Relaxed crystal structures

Sr4ZrRu3O12 (C2/m), relaxed in r2SCAN:
{"group": "C2/m", "cell": {"a": 9.804, "b": 5.663, "c": 10.43, "beta": 114.28}, "sites": [["Sr", "4i", 0.1274, 0, 0.3812], ["Sr", "4i", 0.2744, 0, 0.855], ["Zr", "2a", 0, 0, 0], ["Ru", "2d", 0, 0.5, 0.5], ["Ru", "4i", 0.4361, 0, 0.2389], ["O", "4i", 0.2337, 0, 0.0844], ["O", "4i", 0.363, 0, 0.6], ["O", "8j", 0.0035, 0.2529, 0.1443], ["O", "8j", 0.1157, 0.2606, 0.65]]}

Ba4TiRu3O12 (R-3m), relaxed in r2SCAN:
{"group": "R-3m", "cell": {"a": 5.729, "c": 28.514}, "sites": [["Ba", "6c", 0, 0, 0.1262], ["Ba", "6c", 0, 0, 0.289], ["Ti", "3a", 0, 0, 0], ["Ru", "3b", 0, 0, 0.5], ["Ru", "6c", 0, 0, 0.4109], ["O", "18h", 0.1556, 0.8444, 0.4547], ["O", "18h", 0.1689, 0.8311, 0.6275]]}

Ra4ZrRu3O12 (R-3m), relaxed in r2SCAN:
{"group": "R-3m", "cell": {"a": 5.908, "c": 29.069}, "sites": [["Ra", "6c", 0, 0, 0.1286], ["Ra", "6c", 0, 0, 0.2873], ["Zr", "3a", 0, 0, 0], ["Ru", "3b", 0, 0, 0.5], ["Ru", "6c", 0, 0, 0.4124], ["O", "18h", 0.1516, 0.8484, 0.4555], ["O", "18h", 0.1638, 0.8362, 0.6258]]}

Ba4CeMn3O12 (R-3m), relaxed in r2SCAN:
{"group": "R-3m", "cell": {"a": 5.811, "c": 28.666}, "sites": [["Ba", "6c", 0, 0, 0.1313], ["Ba", "6c", 0, 0, 0.2817], ["Ce", "3a", 0, 0, 0], ["Mn", "3b", 0, 0, 0.5], ["Mn", "6c", 0, 0, 0.4134], ["O", "18h", 0.1463, 0.8537, 0.4582], ["O", "18h", 0.1553, 0.8447, 0.6217]]}

Ba4Mn3TiO12 (R-3m), relaxed in r2SCAN:
{"group": "R-3m", "cell": {"a": 5.66, "c": 27.7}, "sites": [["Ba", "6c", 0, 0, 0.1274], ["Ba", "6c", 0, 0, 0.2875], ["Ti", "3a", 0, 0, 0], ["Mn", "3b", 0, 0, 0.5], ["Mn", "6c", 0, 0, 0.4101], ["O", "18h", 0.1472, 0.8528, 0.4561], ["O", "18h", 0.1659, 0.8341, 0.6262]]}

Ba4SnRu3O12 (R-3m), relaxed in r2SCAN:
{"group": "R-3m", "cell": {"a": 5.792, "c": 28.849}, "sites": [["Ba", "6c", 0, 0, 0.1271], ["Ba", "6c", 0, 0, 0.2879], ["Sn", "3a", 0, 0, 0], ["Ru", "3b", 0, 0, 0.5], ["Ru", "6c", 0, 0, 0.4126], ["O", "18h", 0.1548, 0.8452, 0.4551], ["O", "18h", 0.1661, 0.8339, 0.6259]]}
